Relaxed crystal structures

Cs2PdF6 (Fm-3m), relaxed in PBE:
{"group": "Fm-3m", "cell": {"a": 9.247}, "sites": [["Cs", "8c", 0.25, 0.25, 0.25], ["Pd", "4a", 0, 0, 0], ["F", "24e", 0.21, 0, 0]]}

PbPdF4 (I4/mcm), relaxed in PBE:
{"group": "I4/mcm", "cell": {"a": 6.003, "c": 10.9}, "sites": [["Pb", "4a", 0, 0, 0.25], ["Pd", "4d", 0, 0.5, 0], ["F", "16l", 0.1671, 0.6671, 0.1301]]}

CsTl4F5 (I4/m), relaxed in PBE:
{"group": "I4/m", "cell": {"a": 9.274, "c": 5.785}, "sites": [["Cs", "2a", 0, 0, 0], ["Tl", "8h", 0.196, 0.4156, 0], ["F", "2b", 0, 0, 0.5], ["F", "8h", 0.3291, 0.0793, 0]]}

CsTl4F5 (P4/n), relaxed in PBE:
{"group": "P4/n", "origin": 2, "cell": {"a": 8.846, "c": 6.596}, "sites": [["Cs", "2c", 0.25, 0.25, 0.2316], ["Tl", "8g", 0.0499, 0.6622, 0.2726], ["F", "2c", 0.25, 0.25, 0.6922], ["F", "8g", 0.0602, 0.6476, 0.644]]}

CsTl4F5 (I-4), relaxed in PBE:
{"group": "I-4", "cell": {"a": 8.955, "c": 6.398}, "sites": [["Cs", "2a", 0, 0, 0], ["Tl", "8g", 0.1954, 0.4275, 0.0068], ["F", "2b", 0, 0, 0.5], ["F", "8g", 0.3067, 0.1029, -0.1107]]}

CsTlF3 (Fm-3m), relaxed in PBE:
{"group": "Fm-3m", "cell": {"a": 9.759}, "sites": [["Cs", "8c", 0.25, 0.25, 0.25], ["Tl", "4a", 0, 0, 0], ["Tl", "4b", 0.5, 0.5, 0.5], ["F", "24e", 0.2264, 0, 0]]}

CsTl4F5 (I4/mmm), relaxed in PBE:
{"group": "I4/mmm", "cell": {"a": 4.046, "c": 30.606}, "sites": [["Cs", "2a", 0, 0, 0], ["Tl", "4e", 0, 0, 0.3957], ["Tl", "4e", 0, 0, 0.1983], ["F", "2b", 0, 0, 0.5], ["F", "4e", 0, 0, 0.1152], ["F", "4e", 0, 0, 0.3134]]}

CsTl4F5 (Ama2), relaxed in PBE:
{"group": "Ama2", "cell": {"a": 5.632, "b": 6.276, "c": 28.959}, "sites": [["Cs", "4b", 0.25, 0.249, 0.008], ["Tl", "4b", 0.25, 0.7349, 0.118], ["Tl", "4b", 0.25, 0.2573, 0.2111], ["Tl", "4b", 0.25, 0.7418, 0.3072], ["Tl", "4b", 0.25, 0.2342, 0.4039], ["F", "4b", 0.25, 0.7426, -0.0078], ["F", "4b", 0.25, 0.3483, 0.1129], ["F", "4b", 0.25, 0.6557, 0.2044], ["F", "4b", 0.25, 0.3474, 0.2992], ["F", "4b", 0.25, 0.8307, 0.4018]]}

TlF (Cmcm), relaxed in PBE:
{"group": "Cmcm", "cell": {"a": 27.565, "b": 6.503, "c": 5.438}, "sites": [["Tl", "4c", 0, 0.2377, 0.25], ["Tl", "8g", 0.0992, 0.7619, 0.25], ["Tl", "8g", 0.1972, 0.2356, 0.25], ["F", "4c", 0, 0.857, 0.25], ["F", "8g", 0.099, 0.1438, 0.25], ["F", "8g", 0.198, 0.8526, 0.25]]}
